Relaxed structures from a DFT study of Cl2 adsorbed on bare Ge(100), with buckled dimers (p(2×2))

They can include metastable forms and reference structures, such as a clean host or a free molecule. Learned potentials proposed many of the starting structures, and made any amorphous part.

A slab (Cl2Ge56H16), relaxed in r2SCAN+rVV10 with the first 32 atoms held:
74
Lattice="11.3135 0 0 0 11.3135 0 0 0 27" pbc="T T F"
H 3.683 0.842 5.007
H 9.322 0.855 5
H 4.815 1.974 5.007
H 10.459 1.992 5
H 0.855 3.665 5
H 6.498 3.683 5.007
H 1.992 4.802 5
H 7.63 4.815 5.007
H 3.665 6.511 5
H 9.34 6.498 5.007
H 4.802 7.649 5
H 10.472 7.63 5.007
H 0.842 9.34 5.007
H 6.511 9.322 5
H 1.974 10.472 5.007
H 7.649 10.459 5
Ge 2.828 0 5.938
Ge 8.485 0 5.938
Ge 0 2.828 5.938
Ge 5.657 2.828 5.938
Ge 2.828 5.657 5.938
Ge 8.485 5.657 5.938
Ge 0 8.485 5.938
Ge 5.657 8.485 5.938
Ge 1.414 1.414 7.353
Ge 7.071 1.414 7.353
Ge 4.243 4.243 7.353
Ge 9.899 4.243 7.353
Ge 1.414 7.071 7.353
Ge 7.071 7.071 7.353
Ge 4.243 9.899 7.353
Ge 9.899 9.899 7.353
Ge 11.31 0.014 8.758
Ge 8.519 2.788 8.759
Ge 2.782 2.875 8.756
Ge 0.003 5.655 8.77
Ge 5.643 5.661 8.757
Ge 2.869 8.45 8.759
Ge 8.447 8.523 8.762
Ge 5.676 11.294 8.758
Ge 4.23 1.433 10.059
Ge 7.099 4.239 10.088
Ge 9.876 7.102 10.106
Ge 1.426 9.876 10.091
Ge 9.918 1.396 10.246
Ge 4.258 7.048 10.246
Ge 1.393 4.26 10.264
Ge 7.057 9.91 10.266
Ge 2.848 0.015 11.456
Ge 5.649 2.82 11.452
Ge 8.506 5.629 11.488
Ge 0.034 8.473 11.494
Ge 11.265 2.861 11.71
Ge 2.791 5.7 11.709
Ge 5.678 8.441 11.71
Ge 8.524 11.29 11.71
Ge 1.419 1.349 13
Ge 7.165 1.579 13.018
Ge 4.291 4.225 13.003
Ge 4.07 9.79 13.023
Ge 9.77 4.275 13.08
Ge 7.265 7.111 13.079
Ge 1.374 7.191 13.081
Ge 9.84 9.694 13.085
Ge 5.147 0.496 13.808
Ge 6.451 4.963 13.864
Ge 0.675 10.504 13.866
Ge 3.388 2.253 14.15
Ge 10.73 6.232 14.233
Ge 8.104 3.238 14.675
Ge 8.93 8.024 14.744
Ge 2.407 8.857 14.676
Cl 0.133 5.523 16.194
Cl 3.116 2.539 16.288

A slab (Cl2Ge56H16), relaxed in r2SCAN+rVV10 with the first 32 atoms held:
74
Lattice="11.3135 0 0 0 11.3135 0 0 0 27" pbc="T T F"
H 3.683 0.842 5.007
H 9.322 0.855 5
H 4.815 1.974 5.007
H 10.459 1.992 5
H 0.855 3.665 5
H 6.498 3.683 5.007
H 1.992 4.802 5
H 7.63 4.815 5.007
H 3.665 6.511 5
H 9.34 6.498 5.007
H 4.802 7.649 5
H 10.472 7.63 5.007
H 0.842 9.34 5.007
H 6.511 9.322 5
H 1.974 10.472 5.007
H 7.649 10.459 5
Ge 2.828 0 5.938
Ge 8.485 0 5.938
Ge 0 2.828 5.938
Ge 5.657 2.828 5.938
Ge 2.828 5.657 5.938
Ge 8.485 5.657 5.938
Ge 0 8.485 5.938
Ge 5.657 8.485 5.938
Ge 1.414 1.414 7.353
Ge 7.071 1.414 7.353
Ge 4.243 4.243 7.353
Ge 9.899 4.243 7.353
Ge 1.414 7.071 7.353
Ge 7.071 7.071 7.353
Ge 4.243 9.899 7.353
Ge 9.899 9.899 7.353
Ge 11.307 0.013 8.759
Ge 8.515 2.789 8.755
Ge 2.787 2.87 8.759
Ge 0.009 5.657 8.763
Ge 5.648 5.66 8.764
Ge 2.874 8.443 8.755
Ge 8.445 8.526 8.766
Ge 5.673 11.295 8.758
Ge 4.25 1.446 10.07
Ge 7.108 4.234 10.098
Ge 9.886 7.099 10.097
Ge 1.443 9.882 10.08
Ge 9.904 1.394 10.24
Ge 1.392 4.262 10.256
Ge 4.259 7.051 10.252
Ge 7.045 9.909 10.269
Ge 2.855 0.018 11.448
Ge 5.635 2.85 11.474
Ge 8.48 5.69 11.485
Ge 0.016 8.505 11.489
Ge 8.481 0.006 11.711
Ge 11.251 2.866 11.689
Ge 2.804 5.678 11.709
Ge 5.67 8.445 11.725
Ge 1.402 1.349 12.966
Ge 7.133 1.604 13.044
Ge 4.321 4.242 13.016
Ge 4.06 9.799 13.031
Ge 9.697 4.205 13.085
Ge 7.197 7.034 13.062
Ge 1.414 7.206 13.079
Ge 9.806 9.725 13.073
Ge 5.101 0.529 13.799
Ge 10.571 6.347 13.841
Ge 0.639 10.529 13.869
Ge 3.34 2.288 14.132
Ge 6.271 5.085 14.257
Ge 8.035 3.252 14.744
Ge 8.868 8.022 14.668
Ge 2.391 8.889 14.699
Cl 5.54 5.828 16.193
Cl 2.979 2.537 16.266
